Relaxed surfaces of SiS2Cu2NaF3 (P2)

Miller indices refer to the conventional cell with roughly a = 6.2 Å, b = 6.2 Å, c = 8.9 Å, beta = 110.3°. A slab's termination, or an adsorbate's site, needn't be the most stable one. Unless it was free, the lattice is the bulk crystal's, which may come from another functional.

A (001) slab (8 Cu, 12 F, 4 Na, 8 S and 4 Si atoms), relaxed in r2SCAN with the first 17 atoms held:
36
Lattice="6.2028 0 0 0 6.2088 0 0 0 30.0667" pbc="T T F"
F 5.594 0.513 12.67
Si 0.595 1.724 12.737
Na 3.697 1.702 12.737
F 5.587 2.934 12.657
Na 0.595 4.833 12.737
F 1.799 0.513 12.804
F 1.807 2.934 12.817
F 0.494 1.729 14.406
S 3.654 1.134 15.672
S 0.001 4.79 15.661
Cu 6.197 2.891 16.734
Cu 1.827 1.066 16.863
Cu 1.827 4.738 16.863
Si 4.929 6.072 16.863
Cu 3.66 2.891 16.991
S 0.001 1.134 18.053
S 3.654 4.79 18.064
S 1.218 1.169 7.396
S 3.767 4.832 7.404
Cu 3.776 2.998 8.598
Cu 5.6 4.822 8.6
Si 2.485 6.113 8.603
Cu 5.636 1.148 8.674
Cu 1.242 2.959 8.67
S 3.772 1.175 9.806
S 1.22 4.821 9.808
F 0.697 1.73 11.069
F 3.182 1.689 19.329
F 1.787 3.076 20.684
Na 6.09 1.853 20.931
F 1.781 0.65 20.965
Si 2.987 1.874 20.984
F 4.211 3.082 20.978
Na 3.006 4.976 20.958
F 4.19 0.671 21.233
F 2.781 2.072 22.599
